Relaxed structures: P-3m1 CaMg2Sb2(10-11) on P42/mnm TiO2(101)

2 cells of CaMg2Sb2(10-11) on 3 of TiO2(101), with [1-210] along [010]; the film is strained by −1.4% and −4.2% in the plane and +1.5% along its normal. The learned potential PET-MAD placed the film on the substrate, for up to three pairs of terminations. DFT then relaxed up to 6 Å on each side of the interface, with the rest of the substrate held and the rest of the film rigid, and the same atoms of each slab alone.

The interface (14 Ca, 28 Mg, 96 O, 28 Sb and 48 Ti atoms), relaxed in r2SCAN+rVV10:
214
Lattice="4.5875 0 0 0 16.3744 0 0 0 57.6" pbc="T T F"
O 0.961 1.795 6.918
O 1.33 4.523 6.918
O 0.961 7.253 6.918
O 1.33 9.981 6.918
O 0.961 12.711 6.918
O 1.33 15.439 6.918
Ti 0.228 0.342 7.723
Ti 2.066 3.07 7.723
Ti 0.228 5.8 7.723
Ti 2.066 8.528 7.723
Ti 0.228 11.258 7.723
Ti 2.066 13.986 7.723
O 3.197 1.435 8.362
O 3.683 4.165 8.364
O 3.197 6.893 8.362
O 3.683 9.623 8.364
O 3.197 12.351 8.362
O 3.683 15.081 8.364
O 0.923 0.213 9.395
O 1.37 2.943 9.395
O 0.923 5.671 9.395
O 1.37 8.401 9.395
O 0.923 11.13 9.395
O 1.37 13.859 9.395
Ti 2.401 1.361 10.075
Ti 4.48 4.089 10.073
Ti 2.401 6.819 10.075
Ti 4.48 9.547 10.073
Ti 2.401 12.277 10.075
Ti 4.48 15.005 10.073
O 3.674 2.569 10.864
O 3.206 5.298 10.864
O 3.674 8.027 10.864
O 3.206 10.756 10.864
O 3.674 13.485 10.864
O 3.206 16.214 10.864
O 1.404 1.347 11.833
O 0.891 4.076 11.834
O 1.404 6.805 11.833
O 0.891 9.534 11.834
O 1.404 12.264 11.833
O 0.891 14.992 11.834
Ti 0 2.554 12.601
Ti 2.294 5.283 12.601
Ti 0 8.012 12.601
Ti 2.294 10.741 12.601
Ti 0 13.47 12.601
Ti 2.294 16.199 12.601
O 3.689 0.998 13.357
O 3.192 3.727 13.357
O 3.689 6.456 13.357
O 3.192 9.185 13.357
O 3.689 11.914 13.357
O 3.192 14.643 13.357
O 0.898 2.507 14.33
O 1.396 5.237 14.33
O 0.898 7.966 14.33
O 1.396 10.695 14.33
O 0.898 13.424 14.33
O 1.396 16.153 14.33
Ti 0 0.952 15.087
Ti 2.294 3.681 15.087
Ti 0 6.41 15.087
Ti 2.294 9.139 15.087
Ti 0 11.868 15.087
Ti 2.294 14.597 15.087
O 3.192 2.125 15.843
O 3.689 4.854 15.843
O 3.192 7.583 15.843
O 3.689 10.312 15.843
O 3.192 13.041 15.843
O 3.689 15.77 15.843
O 0.898 0.905 16.816
O 1.396 3.634 16.816
O 0.898 6.363 16.816
O 1.396 9.092 16.816
O 0.898 11.821 16.816
O 1.396 14.55 16.816
Ti 2.294 2.078 17.572
Ti 0 4.807 17.572
Ti 2.294 7.536 17.572
Ti 0 10.265 17.572
Ti 2.294 12.995 17.572
Ti 0 15.724 17.572
O 3.192 0.522 18.328
O 3.689 3.251 18.328
O 3.192 5.98 18.328
O 3.689 8.71 18.328
O 3.192 11.439 18.328
O 3.689 14.168 18.328
O 1.396 2.032 19.302
O 0.898 4.761 19.302
O 1.396 7.49 19.302
O 0.898 10.219 19.302
O 1.396 12.948 19.302
O 0.898 15.677 19.302
Ti 2.294 0.476 20.058
Ti 0 3.205 20.058
Ti 2.294 5.934 20.058
Ti 0 8.663 20.058
Ti 2.294 11.392 20.058
Ti 0 14.121 20.058
O 3.688 1.65 20.806
O 3.689 7.103 20.837
O 3.193 9.837 20.805
O 3.191 15.29 20.837
O 3.159 4.385 20.865
O 3.722 12.573 20.865
O 1.41 0.432 21.821
O 0.866 3.172 21.798
O 1.351 5.901 21.803
O 0.883 8.619 21.821
O 1.427 11.359 21.797
O 0.942 14.088 21.804
Ti 0.04 1.598 22.499
Ti 2.253 9.785 22.499
Ti 2.193 4.391 22.56
Ti 0.011 7.05 22.584
Ti 0.101 12.578 22.56
Ti 2.283 15.238 22.583
O 3.704 0.015 23.237
O 3.126 2.769 23.239
O 3.176 8.202 23.237
O 3.754 10.956 23.239
O 3.606 5.503 23.367
O 3.274 13.69 23.366
O 0.751 1.619 24.273
O 1.24 4.288 24.326
O 0.891 7.05 24.337
O 1.542 9.806 24.273
O 1.053 12.476 24.326
O 1.402 15.237 24.337
Ti 2.32 2.569 24.844
Ti 4.56 10.756 24.845
Ti 2.354 8.069 24.901
Ti 4.527 16.256 24.901
Ti 4.325 5.23 25.089
Ti 2.555 13.417 25.088
O 2.997 1.104 25.605
O 3.883 9.292 25.605
O 3.276 6.736 25.766
O 3.605 14.922 25.765
O 3.36 3.885 25.861
O 3.519 12.073 25.86
Mg 4.261 7.96 27.063
Mg 2.62 16.146 27.062
Sb 0.397 1.179 27.986
Sb 1.897 9.374 27.982
Ca 2.691 3.438 28.113
Ca 4.187 11.629 28.114
Sb 0.282 5.533 28.508
Sb 2.006 13.726 28.507
Mg 2.481 6.905 29.401
Mg 4.393 15.09 29.406
Mg 2.16 9.838 30.748
Mg 0.127 1.651 30.75
Sb 2.403 3.076 31.516
Sb 4.472 11.263 31.516
Ca 0.083 5.211 31.818
Ca 2.204 13.398 31.819
Sb 2.323 7.365 32.199
Sb 4.551 15.552 32.202
Mg 2.29 0.61 32.942
Mg 4.584 8.797 32.942
Mg 2.292 3.49 34.346
Mg 4.586 11.678 34.346
Sb 4.584 4.91 35.129
Sb 2.291 13.097 35.129
Ca 2.291 7.052 35.445
Ca 4.585 15.239 35.445
Sb 2.292 1.01 35.764
Sb 4.586 9.197 35.764
Mg 4.584 2.429 36.547
Mg 2.29 10.616 36.547
Mg 4.586 5.309 37.952
Mg 2.292 13.497 37.952
Sb 2.291 6.729 38.734
Sb 4.584 14.916 38.734
Ca 2.291 0.684 39.05
Ca 4.585 8.871 39.05
Sb 4.586 2.828 39.369
Sb 2.292 11.016 39.369
Mg 2.29 4.248 40.152
Mg 4.584 12.435 40.152
Mg 2.292 7.128 41.557
Mg 4.586 15.316 41.557
Sb 2.291 0.36 42.339
Sb 4.584 8.548 42.339
Ca 4.585 2.502 42.655
Ca 2.291 10.69 42.655
Sb 2.292 4.647 42.974
Sb 4.586 12.835 42.974
Mg 4.584 6.067 43.757
Mg 2.29 14.254 43.757
Mg 2.292 0.76 45.162
Mg 4.586 8.947 45.162
Sb 4.584 2.179 45.944
Sb 2.291 10.366 45.944
Ca 2.292 4.309 46.288
Ca 4.586 12.496 46.288
Sb 4.586 6.478 46.574
Sb 2.292 14.665 46.574
Mg 2.293 7.915 47.392
Mg 0 16.102 47.392
Mg 0.002 2.655 48.738
Mg 2.296 10.842 48.738
Sb 2.295 4.041 49.599
Sb 0.001 12.229 49.599
Ca 0.001 6.142 49.746
Ca 2.295 14.329 49.746
Sb 0.003 0.098 50.258
Sb 2.297 8.285 50.258
Mg 2.296 1.544 50.676
Mg 0.002 9.731 50.676

The strained slab of P-3m1 CaMg2Sb2(10-11) alone (14 Ca, 28 Mg and 28 Sb atoms), relaxed in r2SCAN+rVV10:
70
Lattice="4.5875 0 0 0 16.3744 0 0 0 38.4" pbc="T T F"
Mg 4.579 8.005 7.572
Mg 2.286 16.192 7.572
Sb 4.58 1.268 7.977
Sb 2.286 9.455 7.977
Ca 2.286 3.403 8.513
Ca 4.58 11.59 8.513
Sb 4.58 5.502 8.638
Sb 2.286 13.69 8.638
Mg 2.286 6.888 9.511
Mg 4.58 15.076 9.511
Mg 4.581 1.629 10.85
Mg 2.287 9.817 10.85
Sb 2.287 3.057 11.663
Sb 4.581 11.244 11.663
Ca 4.58 5.227 11.958
Ca 2.287 13.414 11.958
Sb 2.287 7.367 12.315
Sb 4.58 15.554 12.315
Mg 2.287 0.594 13.073
Mg 4.58 8.781 13.073
Mg 2.288 3.474 14.478
Mg 4.582 11.662 14.478
Sb 4.581 4.894 15.26
Sb 2.287 13.081 15.26
Ca 2.287 7.036 15.576
Ca 4.581 15.223 15.576
Sb 2.288 0.993 15.895
Sb 4.582 9.181 15.895
Mg 4.58 2.413 16.678
Mg 2.287 10.6 16.678
Mg 4.582 5.293 18.083
Mg 2.288 13.481 18.083
Sb 2.287 6.713 18.865
Sb 4.581 14.9 18.865
Ca 2.287 0.667 19.181
Ca 4.581 8.855 19.181
Sb 4.582 2.812 19.501
Sb 2.288 10.999 19.501
Mg 2.287 4.232 20.284
Mg 4.58 12.419 20.284
Mg 2.288 7.112 21.688
Mg 4.582 15.299 21.688
Sb 2.287 0.344 22.471
Sb 4.581 8.531 22.471
Ca 4.581 2.486 22.786
Ca 2.287 10.674 22.786
Sb 2.288 4.631 23.106
Sb 4.582 12.818 23.106
Mg 4.58 6.051 23.889
Mg 2.287 14.238 23.889
Mg 2.288 0.744 25.293
Mg 4.582 8.931 25.293
Sb 4.581 2.163 26.076
Sb 2.287 10.35 26.076
Ca 2.289 4.293 26.419
Ca 4.582 12.48 26.419
Sb 4.582 6.462 26.705
Sb 2.289 14.649 26.705
Mg 2.29 7.899 27.524
Mg 4.583 16.086 27.524
Mg 4.586 2.638 28.87
Mg 2.292 10.826 28.87
Sb 2.291 4.025 29.731
Sb 4.585 12.213 29.731
Ca 4.585 6.126 29.877
Ca 2.291 14.313 29.877
Sb 4.587 0.082 30.39
Sb 2.293 8.269 30.39
Mg 2.292 1.528 30.807
Mg 4.586 9.715 30.807
